Relaxed structures: R-3m Bi(0001) on P4/mmm TiAl(110)

7 cells of Bi(0001) on 8 of TiAl(110), with [10-10] along [1-10]; the film is strained by +2.6% and +1.3% in the plane and −2.5% along its normal. The learned potential PET-MAD placed the film on the substrate, for up to three pairs of terminations. DFT then relaxed up to 6 Å on each side of the interface, with the rest of the substrate held and the rest of the film rigid, and the same atoms of each slab alone.

The interface (Al48Bi42Ti48), relaxed in r2SCAN+rVV10:
138
Lattice="-7.9371 0 0 -3.9686 -16.2452 0 0 0 35.84" pbc="T T F"
Al -7.94 -14.217 6.911
Al -3.971 -14.217 6.911
Ti -9.925 -12.184 6.909
Ti -5.957 -12.184 6.909
Al -7.94 -10.156 6.911
Al -3.971 -10.156 6.911
Ti -5.957 -8.123 6.909
Ti -1.988 -8.123 6.909
Al -7.94 -6.095 6.911
Al -3.971 -6.095 6.911
Ti -5.957 -4.062 6.909
Ti -1.988 -4.062 6.909
Al -7.94 -2.033 6.911
Al -3.971 -2.033 6.911
Ti -5.957 -0.001 6.909
Ti -1.988 -0.001 6.909
Al -9.922 -14.216 8.842
Al -5.953 -14.216 8.842
Al -9.922 -10.155 8.842
Al -5.953 -10.155 8.842
Al -5.953 -6.093 8.842
Al -1.985 -6.093 8.842
Al -5.953 -2.032 8.842
Al -1.985 -2.032 8.842
Ti -7.936 -12.186 8.879
Ti -3.968 -12.186 8.879
Ti -7.936 -8.124 8.879
Ti -3.968 -8.124 8.879
Ti -7.936 -4.063 8.879
Ti -3.968 -4.063 8.879
Ti -7.936 -0.002 8.879
Ti -3.968 -0.002 8.879
Al -7.938 -14.216 10.843
Al -3.97 -14.216 10.843
Ti -9.922 -12.184 10.847
Ti -5.953 -12.184 10.847
Al -7.938 -10.154 10.843
Al -3.97 -10.154 10.843
Ti -5.953 -8.123 10.847
Ti -1.985 -8.123 10.847
Al -7.938 -6.093 10.843
Al -3.97 -6.093 10.843
Ti -5.953 -4.062 10.847
Ti -1.985 -4.062 10.847
Al -7.938 -2.032 10.843
Al -3.97 -2.032 10.843
Ti -5.953 0 10.847
Ti -1.985 0 10.847
Al -9.918 -14.228 12.823
Al -5.954 -14.23 12.829
Ti -7.933 -12.195 12.801
Ti -3.974 -12.196 12.799
Al -9.92 -10.146 12.822
Al -5.954 -10.149 12.819
Ti -7.941 -8.105 12.801
Ti -3.965 -8.112 12.81
Al -5.951 -6.086 12.84
Al -1.984 -6.085 12.847
Ti -7.935 -4.072 12.815
Ti -3.965 -4.068 12.806
Al -5.948 -2.038 12.833
Al -1.983 -2.039 12.836
Ti -7.935 0.002 12.801
Ti -3.966 -0.003 12.795
Ti -9.909 -12.187 14.742
Al -7.94 -14.239 14.847
Al -3.966 -14.24 14.795
Ti -5.966 -12.197 14.757
Al -7.932 -10.147 14.8
Al -3.981 -10.145 14.781
Ti -9.908 -8.109 14.787
Ti -5.962 -8.119 14.764
Ti -1.994 -4.056 14.81
Ti -5.927 -4.046 14.784
Al -7.923 -2.028 14.82
Ti -5.927 -0.017 14.765
Ti -1.996 -0.023 14.767
Al -7.921 -6.089 14.853
Al -3.971 -6.081 14.877
Al -3.958 -2.034 14.872
Al -9.962 -10.175 16.625
Al -9.906 -14.173 16.681
Al -5.971 -14.208 16.716
Ti -3.968 -12.214 16.668
Al -5.915 -10.207 16.671
Al -5.949 -6.112 16.72
Al -1.892 -2.011 16.744
Ti -3.96 -16.196 16.799
Ti -7.966 -12.126 16.784
Ti -3.956 -8.14 16.819
Al -1.964 -6.096 16.769
Ti -7.918 -4.069 16.821
Al -5.989 -2.01 16.752
Ti -7.942 -8.196 16.855
Ti -3.947 -0.007 16.917
Ti -3.945 -4.029 16.965
Bi -5.904 -8.343 19.001
Bi -10.096 -15.922 19.069
Bi -6.117 -4.207 19.102
Bi -5.587 -15.829 19.174
Bi -8.682 -10.043 19.183
Bi -1.547 -4.344 19.236
Bi -3.662 -1.985 19.28
Bi -7.217 -13.073 19.439
Bi -3.48 -11.573 19.391
Bi -2.769 -7.212 19.422
Bi -9.819 -13.55 21.075
Bi -5.867 -10.8 21.096
Bi -5.347 -6.298 21.207
Bi -6.156 -1.904 21.226
Bi -8.501 -15.718 23.301
Bi -4.538 -13.306 23.299
Bi -8.512 -11.063 23.318
Bi -8.467 -6.388 23.281
Bi -4.5 -4.022 23.331
Bi -4.532 -8.701 23.355
Bi -0.599 -1.73 23.357
Bi -11.162 -15.668 24.909
Bi -7.193 -13.347 24.909
Bi -3.225 -11.026 24.909
Bi -7.193 -8.705 24.909
Bi -3.225 -6.385 24.909
Bi -7.193 -4.064 24.909
Bi -3.225 -1.743 24.909
Bi -5.883 -15.65 27.421
Bi -9.852 -13.329 27.421
Bi -5.883 -11.008 27.421
Bi -9.851 -8.687 27.421
Bi -5.883 -6.367 27.421
Bi -1.914 -4.046 27.421
Bi -5.883 -1.725 27.421
Bi -8.538 -15.653 28.978
Bi -4.569 -13.332 28.978
Bi -8.538 -11.011 28.978
Bi -4.569 -8.691 28.978
Bi -8.538 -6.37 28.978
Bi -4.569 -4.049 28.978
Bi -0.601 -1.729 28.978

The strained slab of R-3m Bi(0001) alone (Bi42), relaxed in r2SCAN+rVV10:
42
Lattice="-7.9371 0 0 -3.9686 -16.2452 0 0 0 23.04" pbc="T T F"
Bi -11.082 -15.67 6.709
Bi -7.113 -13.349 6.709
Bi -3.144 -11.028 6.709
Bi -7.113 -8.707 6.709
Bi -3.144 -6.387 6.709
Bi -7.113 -4.066 6.709
Bi -3.144 -1.745 6.709
Bi -5.805 -15.672 8.296
Bi -9.774 -13.351 8.296
Bi -5.805 -11.031 8.296
Bi -9.774 -8.71 8.296
Bi -5.805 -6.389 8.296
Bi -1.837 -4.068 8.296
Bi -5.805 -1.747 8.296
Bi -8.477 -15.668 10.715
Bi -4.508 -13.347 10.715
Bi -8.477 -11.027 10.715
Bi -4.508 -8.706 10.715
Bi -8.477 -6.385 10.715
Bi -4.508 -4.064 10.715
Bi -0.54 -1.744 10.715
Bi -11.136 -15.672 12.278
Bi -7.167 -13.351 12.278
Bi -3.199 -11.031 12.278
Bi -7.167 -8.71 12.278
Bi -3.199 -6.389 12.278
Bi -7.167 -4.068 12.278
Bi -3.199 -1.748 12.278
Bi -5.857 -15.654 14.79
Bi -9.825 -13.334 14.79
Bi -5.857 -11.013 14.79
Bi -9.825 -8.692 14.79
Bi -5.857 -6.371 14.79
Bi -1.888 -4.051 14.79
Bi -5.857 -1.73 14.79
Bi -8.512 -15.658 16.348
Bi -4.543 -13.337 16.348
Bi -8.512 -11.016 16.348
Bi -4.543 -8.695 16.348
Bi -8.512 -6.375 16.348
Bi -4.543 -4.054 16.348
Bi -0.575 -1.733 16.348
